Relaxed surfaces of InCd5As3Sb2 (Cc)

Miller indices refer to the conventional cell with roughly a = 10.8 Å, b = 12.3 Å, c = 8.2 Å, beta = 101.0°. A slab's termination, or an adsorbate's site, needn't be the most stable one. Unless it was free, the lattice is the bulk crystal's, which may come from another functional.

A (010) slab (12 As, 20 Cd, 4 In and 8 Sb atoms), relaxed in r2SCAN+rVV10:
44
Lattice="8.4131 0 0 2.0799 10.7977 0 0 0 26.872" pbc="T T F"
Sb 4.499 6.87 6.77
Sb 2.978 9.287 6.755
In 2.856 0.023 8.03
Cd 2.486 5.418 7.962
As 2.599 2.65 8.789
Cd 6.213 7.117 8.965
Cd 9.667 9.03 8.984
As 8.793 6.336 9.218
As 6.999 9.831 9.293
Cd 0.721 1.524 10.297
Cd 4.354 3.98 10.329
Cd 4.442 1.163 10.76
Cd 9.097 4.363 10.869
As 6.802 2.653 11.344
Cd 1.953 7.24 11.303
Cd 5.303 8.983 11.292
As 2.682 9.917 11.343
As 4.564 6.329 11.398
In 7.063 0.416 12.886
Cd 6.662 4.91 12.866
Sb 3.36 1.5 13.362
Sb 1.869 3.85 13.396
Sb 8.606 6.898 13.51
Sb 7.116 9.249 13.476
In 3.897 5.815 13.986
Cd 3.495 10.309 14.006
As 7.73 0.93 15.474
As 5.849 4.518 15.529
As 3.636 8.052 15.528
Cd 5.12 1.841 15.569
Cd 8.47 3.584 15.58
Cd 5.93 9.762 16.003
Cd 1.275 6.562 16.112
Cd 9.6 9.379 16.543
Cd 5.967 6.922 16.575
As 1.752 4.432 17.579
As 3.546 0.937 17.654
Cd 0.967 1.718 17.907
Cd 4.421 3.631 17.888
As 7.845 8.049 18.083
In 8.103 5.422 18.842
Cd 5.652 0.019 18.91
Sb 7.665 1.471 20.102
Sb 6.145 3.888 20.117

A (010) slab (12 As, 20 Cd, 4 In and 8 Sb atoms), relaxed in r2SCAN+rVV10 with the first 18 atoms held:
44
Lattice="8.4131 0 0 2.0799 10.7977 0 0 0 26.9742" pbc="T T F"
As 2.667 9.992 11.318
As 4.588 6.241 11.372
Cd 2.096 7.267 11.396
As 6.832 2.643 11.546
Cd 5.193 9.004 11.464
Cd 6.675 4.948 12.897
In 7.131 0.366 12.962
Sb 8.597 6.906 13.431
Sb 3.351 1.507 13.543
Sb 1.897 3.877 13.482
Sb 7.143 9.276 13.492
In 3.964 5.765 14.012
Cd 3.509 10.346 14.078
As 3.666 8.042 15.429
Cd 8.36 3.605 15.51
As 7.755 0.842 15.602
Cd 5.263 1.868 15.578
As 5.834 4.593 15.656
Sb 7.46 2.057 6.553
Sb 2.431 10.309 6.697
Cd 9.072 3.835 7.951
In 2.606 0.021 8.268
Cd 9.491 9.039 8.814
Cd 6.251 1.649 8.956
As 2.894 2.595 8.979
As 9.205 6.289 9.099
As 6.866 9.913 9.462
Cd 6.944 6.621 10.234
Cd 0.787 1.805 10.549
Cd 2.347 4.528 10.71
Cd 4.343 1.41 10.992
Cd 9.589 6.808 15.982
Cd 7.594 9.926 16.264
Cd 6.033 7.204 16.426
Cd 1.697 1.222 16.74
As 1.62 4.514 17.512
As 3.959 0.89 17.875
Cd 3.084 7.048 18.019
As 8.14 7.994 17.995
Cd 4.244 3.64 18.16
In 7.853 5.42 18.706
Cd 5.906 9.234 19.023
Sb 5.597 4.91 20.278
Sb 4.294 7.456 20.421

A (11-1) slab (12 As, 20 Cd, 4 In and 8 Sb atoms), relaxed in r2SCAN+rVV10 with the first 18 atoms held:
44
Lattice="8.3174 0 0 -2.1005 10.865 0 0 0 27.001" pbc="T T F"
As 6.047 4.983 11.292
As -0.346 8.765 11.304
Cd 0.223 5.976 11.428
As 3.893 1.368 11.527
Cd 5.481 7.808 11.516
Cd 4.108 3.699 12.905
Cd 1.566 9.95 12.942
Sb 7.383 0.239 13.464
Sb 0.376 2.692 13.481
Sb 2.167 5.676 13.459
Sb 3.569 8.076 13.537
Cd 6.693 4.592 14.042
Cd -1.065 9.165 14.054
As -1.288 6.872 15.439
Cd 2.285 2.327 15.505
In 5.502 0.645 15.565
As 4.795 3.304 15.62
As 0.897 10.505 15.626
Sb -0.573 7.948 6.761
Sb 6.196 5.562 6.856
Cd 5.783 9.439 7.972
Cd -0.173 3.978 8.074
As 8.034 1.277 8.818
Cd 1.118 7.795 8.981
In 4.502 5.908 9.125
As 1.9 5.108 9.295
As 3.728 8.539 9.331
In 1.615 0.344 10.377
Cd 6.325 2.542 10.432
Cd 4.086 10.586 10.904
Cd 1.672 3.228 11.039
In 1.095 5.402 16.123
Cd 4.573 8.429 16.165
Cd 4.849 5.671 16.712
Cd 0.917 8.214 16.768
As 0.608 3.272 17.562
As 4.965 10.591 17.581
Cd 1.355 0.539 17.915
As 2.81 6.806 18.031
Cd 6.363 2.519 18.086
Cd 2.85 9.698 18.884
Cd 2.692 4.101 18.958
Sb 2.989 0.263 20.176
Sb 4.602 2.621 20.251

A (011) slab (18 As, 30 Cd, 6 In and 12 Sb atoms), relaxed in r2SCAN+rVV10 with the first 22 atoms held:
66
Lattice="10.9962 0 0 -1.5914 14.9682 0 0 0 23.6341" pbc="T T F"
As 3.204 10.158 10.635
Cd 0.377 10.274 10.643
As 7.108 7.648 10.801
Sb 0.537 5.501 11.083
Cd 4.875 6.196 11.054
Sb -0.259 12.993 11.078
Cd 8.015 10.191 11.473
Cd 0.557 2.724 11.613
As 9.498 0.997 11.744
Cd 4.08 12.695 11.706
Cd 6.671 0.959 11.855
As 5.383 3.476 11.944
Cd 8.166 3.515 11.863
Cd 3.313 1.756 12.103
In 9.288 6.866 12.186
Cd 5.259 9.362 12.174
Sb 2.589 6.587 12.614
Sb 1.793 13.978 12.676
In 8.493 13.475 12.766
As 6.313 11.894 12.944
Cd 1.872 9.283 13
As -0.911 9.373 12.995
As 10.166 0.338 7.066
As 1.655 12.954 7.148
Sb 6.006 10.864 7.223
Sb 6.778 3.57 7.264
Cd 7.683 1.041 7.773
Cd -0.33 11.288 7.801
As 4.245 6.209 8.238
Cd -0.184 2.496 8.298
As 0.061 8.793 8.414
Cd -0.525 14.19 8.466
Cd 5.703 8.483 8.574
In 3.709 11.942 8.568
Cd 3.829 0.059 8.779
Cd 2.014 4.953 8.784
Cd 9.152 7.139 8.945
Cd 2.468 8.045 9.021
Sb 8.046 11.579 9.03
Sb 8.816 4.336 9.101
In 4.872 3.627 9.301
As 2.429 2.28 9.43
Cd 7.553 14.277 9.498
As 4.666 14.471 9.655
As 8.636 4.99 14.006
Cd 5.745 5.215 14.069
As 1.611 2.417 14.308
Cd 9.904 1.374 14.405
Sb 5.413 7.936 14.637
Sb 6.191 0.223 14.689
Cd -0.217 11.393 14.801
Cd 4.212 12.37 14.753
Cd 0.099 14.686 14.802
Cd 0.049 4.7 14.926
Cd 2.804 5.211 15.107
Cd 7.475 11.016 15.229
As 2.269 10.729 15.276
In 4.151 2.1 15.376
Cd 9.741 7.84 15.396
As 9.036 13.256 15.438
In 2.781 8.238 15.78
Cd 7.281 3.576 15.996
Sb 8.198 1.049 16.534
As 4.772 4.283 16.587
As 0.838 6.657 16.641
Sb 7.303 8.663 16.606

A (31-1) slab (24 As, 40 Cd, 8 In and 16 Sb atoms), relaxed in r2SCAN+rVV10 with the first 37 atoms held:
88
Lattice="11.0662 0 0 -1.4339 14.9841 0 0 0 27.0353" pbc="T T F"
Cd 5.655 11.297 10.982
Sb -0.231 4.412 11.107
Sb -1.011 11.991 11.076
In 2.517 7.281 11.489
Cd 6.398 4.79 11.576
Cd -1.061 14.755 11.61
As 2.52 1.396 11.722
In 2.392 13.955 11.776
Cd 5.402 1.573 11.86
As 5.136 13.898 11.965
Cd 8.653 0.654 12.091
Cd 1.208 10.612 12.099
Cd 5.351 8.145 12.184
Sb 8.676 3.44 12.565
Sb 7.964 10.924 12.567
Cd 2.014 4.005 12.756
As 4.189 5.593 12.881
As 0.408 8.092 12.965
Cd 8.628 8.212 13.007
As 1.881 12.559 14.028
Cd 4.654 12.354 14.121
As 10.446 0.062 14.196
Cd 1.628 1.573 14.402
Sb 6.028 2.267 14.495
Sb 5.375 9.672 14.526
In 8.122 12.541 14.908
Cd 5.978 5.031 15.029
Cd 0.937 10.051 14.995
As 8.126 6.656 15.141
In 9.431 4.231 15.195
Cd -0.059 6.834 15.279
As 1.11 4.174 15.384
Cd 8.247 0.888 15.518
Cd 3.192 5.914 15.51
Cd -0.11 13.406 15.603
Sb 3.938 1.2 15.986
Sb 3.215 8.7 15.984
As 1.928 2.162 7.043
As 8.88 4.44 7.106
Sb 4.434 6.597 7.183
Sb 3.809 13.802 7.231
Cd 4.39 1.379 7.75
Cd -0.211 6.092 7.879
As 6.341 11.056 8.236
Cd 1.158 0.092 8.383
Cd 6.773 5.577 8.411
Cd 0.028 3.251 8.456
As -0.569 8.608 8.463
Cd 4.543 8.991 8.485
In 8.232 2.515 8.799
Sb 2.461 5.791 9.025
In 8.034 9.237 9.015
Cd 1.247 10.371 9.036
Cd 8.332 12.576 8.958
Sb 1.716 13.139 9.028
Cd 5.593 13.993 9.3
As 9.618 0.269 9.428
As 5.785 2.941 9.607
Cd 2.827 3.047 9.571
Cd 10.161 7.129 10.703
As 7.348 7.251 10.692
As 3.4 9.784 10.777
Cd 7.597 9.193 16.329
As 9.774 10.824 16.315
As 6.019 13.364 16.337
Cd 3.126 13.43 16.431
As 8.978 2.792 17.385
Cd 0.751 2.493 17.519
As 5.034 5.433 17.683
Cd 7.758 6.441 17.841
Sb 0.446 7.56 18.052
In 4.946 8.107 18.116
Cd 0.957 10.328 18.112
Sb -0.236 14.788 18.074
Cd 5.384 11.437 18.154
Cd 6.591 3.237 18.35
Cd 8.579 11.772 18.533
Cd 7.868 0.101 18.622
In 3.723 2.366 18.611
As 2.872 11.974 18.647
Cd 2.434 5.682 18.741
As 6.952 9.468 18.998
Cd 10.405 4.259 19.296
Cd 2.386 14.435 19.277
Sb 9.512 6.773 19.925
Sb 8.781 14.125 19.911
As 5.782 1.214 19.97
As 1.844 3.506 20.006

A (021) slab (18 As, 30 Cd, 6 In and 12 Sb atoms), relaxed in r2SCAN+rVV10 with the first 27 atoms held:
66
Lattice="10.9962 0 0 3.9067 10.3537 0 0 0 29.1935" pbc="T T F"
Cd 9.578 9.304 11.556
Sb 3.384 0.483 12.044
Cd 13.513 6.865 12.17
In 10.084 0.038 12.296
As 1.61 4.244 12.381
As 11.811 8.961 12.99
Cd 10.373 2.958 13.104
Cd 10.757 6.316 13.106
Sb 6.035 2.313 13.362
In 3.79 3.967 13.948
Cd 7.37 6.517 13.911
As 4.587 6.6 13.877
Sb 8.087 3.847 14.444
Cd 2.668 0.7 14.758
As 10.881 0.689 14.848
Cd 9.962 10.224 14.785
As 7.907 8.639 15.484
Cd 5.079 8.64 15.601
Cd 12.718 9.474 15.569
Sb 10.737 5.615 15.844
Cd 11.373 2.906 16.339
As 3.204 2.793 16.369
Cd 4.08 5.542 16.536
Sb 12.789 7.075 17.024
Cd 8.015 3.103 17.149
In 8.493 6.63 17.276
As 7.108 0.482 17.361
In 2.927 4.857 6.872
As 7.051 7.883 7.093
As 2.221 2.332 7.95
Sb 11.381 6.102 8.136
Cd 5.198 6.422 8.161
Cd 6.138 10.038 8.209
Cd 4.728 1.812 8.331
In 9.022 7.687 8.793
As 10.217 10.199 8.873
Cd 12.825 10.017 9.159
Sb 13.614 7.364 9.361
Cd 11.5 3.751 9.651
As 5.492 4.301 9.827
As 9.593 2.008 10.434
Cd 3.195 2.948 10.586
Cd 8.107 4.288 10.572
Cd 6.773 1.751 10.73
Sb 5.225 9.35 10.856
Cd 5.816 6.605 11.329
As 8.702 6.677 11.437
Cd 8.392 10.033 17.754
As 6.313 5.224 17.907
Cd 5.302 2.628 18.228
Sb 4.574 8.871 18.442
Cd 1.953 2.657 18.943
As 10.033 2.727 18.872
In 9.329 0.126 19.001
Cd 4.088 6.333 19.529
Cd 11.833 7.837 19.547
As 9.272 6.976 19.841
Cd 11.052 4.941 19.945
Sb 6.552 10.343 19.895
Cd 7.183 5.458 20.449
Cd 9.393 9.673 20.584
As 2.666 4.602 20.822
Cd 8.124 2.155 21.002
Sb 4.534 2.608 20.977
As 11.931 9.822 21.354
Sb 6.561 3.853 22.54

A (131) slab (24 As, 40 Cd, 8 In and 16 Sb atoms), relaxed in r2SCAN+rVV10 with the first 38 atoms held:
88
Lattice="11.0662 0 0 1.7235 14.9574 0 0 0 27.1294" pbc="T T F"
Cd 7.023 7.889 10.981
Sb 1.846 0.965 11.085
Sb 2.714 8.444 11.077
Cd 6.251 1.369 11.525
Cd 10.215 3.864 11.542
In 2.871 11.238 11.608
Cd 10.469 10.443 11.755
As 11.829 12.916 11.752
Cd 8.983 13.004 11.844
As 7.696 10.441 11.98
Cd 11.47 7.146 12.06
Cd 5.705 12.224 12.117
Cd 7.429 4.66 12.155
Sb 4.006 0.026 12.564
Cd 10.635 0.608 12.72
Sb 4.804 7.512 12.657
As 8.426 2.126 12.926
As 1.296 4.624 12.983
Cd 4.178 4.822 13.089
As 10.952 9.097 14.04
In 8.207 8.948 14.169
As 3.762 11.602 14.186
Cd 1.563 13.146 14.406
Sb 7.452 6.222 14.51
Sb 8.319 13.7 14.502
Cd 0.79 6.626 14.95
In 6.753 1.537 15.033
Cd 4.754 9.12 14.968
Cd 3.285 0.742 15.18
As 4.644 3.215 15.177
Cd 1.798 3.303 15.269
As 0.512 0.74 15.405
Cd 9.587 2.523 15.542
Cd 6.009 12.402 15.485
Cd 1.968 9.916 15.58
Sb 9.611 5.282 15.99
Cd 5.174 5.865 16.146
Sb 10.41 12.768 16.082
As 3.674 0.948 7.043
As 12.395 13.661 7.045
Sb 9.01 10.403 7.229
Sb 8.162 3.099 7.281
Cd 1.736 2.613 7.794
In 9.984 12.934 7.838
As 6.471 7.688 8.116
Cd 2.042 11.474 8.237
Cd 5.72 2.047 8.401
Cd 3.329 14.696 8.45
As 2.165 5.109 8.521
In 7.791 5.446 8.677
Cd 6.112 13.977 8.793
Cd 4.602 5.929 8.851
Cd 11.366 6.843 8.989
Cd 4.44 9.071 9
Sb 11.093 9.641 9.023
Sb 10.204 2.396 9.097
Cd 7.169 10.523 9.289
As 4.56 11.746 9.421
As 8.572 14.373 9.612
Cd 11.594 14.644 9.677
As 5.374 3.845 10.595
In 2.611 3.713 10.754
As 9.223 6.342 10.755
As 2.933 7.391 16.354
As 6.893 9.894 16.38
Cd 9.813 10.044 16.521
As 5.379 14.281 17.393
In 2.576 14.047 17.572
As 7.611 1.919 17.661
Cd 5.059 3.268 17.884
Cd 7.836 4.624 18.04
Sb 2.079 11.31 18.046
Sb 1.202 4.03 18.053
In 0.861 6.859 18.058
Cd 7.66 7.807 18.109
Cd 7.778 14.679 18.398
Cd 4.529 8.324 18.458
Cd 10.216 2.169 18.712
As 10.094 8.576 18.745
Cd 6.498 11.712 18.67
Cd 10.565 14.054 18.692
As 5.847 6.035 18.899
Cd 10.547 11.141 19.312
Cd 2.42 0.885 19.371
Sb 4.144 10.647 19.83
Sb 3.241 3.426 19.94
As 10.969 0.025 19.954
As 8.558 12.726 20.084

A (100) slab (12 As, 20 Cd, 4 In and 8 Sb atoms), relaxed in r2SCAN+rVV10 with the first 20 atoms held:
44
Lattice="8.4131 0 0 0 12.482 0 0 0 24.3608" pbc="T T F"
Cd 1.056 1.029 10.269
Cd 5.263 11.453 10.269
Sb 7.557 3.064 10.63
Sb 3.351 9.418 10.63
Cd 0.176 5.671 10.757
Cd 4.383 6.811 10.757
As 3.548 1.006 11.295
As 7.755 11.476 11.295
In 2.924 3.645 11.772
In 7.131 8.836 11.772
Cd 5.635 2.53 12.589
Cd 1.429 9.952 12.589
As 4.794 5.289 12.944
As 0.587 7.193 12.944
Cd 8.195 0.508 13.473
Cd 3.988 11.974 13.473
Sb 0.857 3.115 13.66
Sb 5.063 9.366 13.66
Cd 7.32 5.143 13.931
Cd 3.113 7.339 13.931
As 2.004 0.893 7.636
As 6.21 11.589 7.636
Sb 6.635 3.018 7.924
Sb 2.428 9.464 7.924
Cd 1.16 3.269 7.968
Cd 5.366 9.213 7.968
Cd 4.507 1.081 8.272
Cd 0.3 11.401 8.272
Cd 5.211 5.216 8.577
Cd 1.004 7.266 8.577
As 2.55 5.052 9.415
As 6.757 7.43 9.415
As 5.956 1.176 15.077
As 1.749 11.306 15.077
Cd 3.272 0.988 15.811
Cd 4.058 5.218 15.765
Cd 8.264 7.264 15.765
Cd 7.478 11.494 15.811
Sb 1.9 3.289 16.316
Sb 6.107 9.193 16.316
In 7.366 3.053 16.351
In 3.159 9.429 16.351
As 6.491 5.413 16.705
As 2.284 7.069 16.705
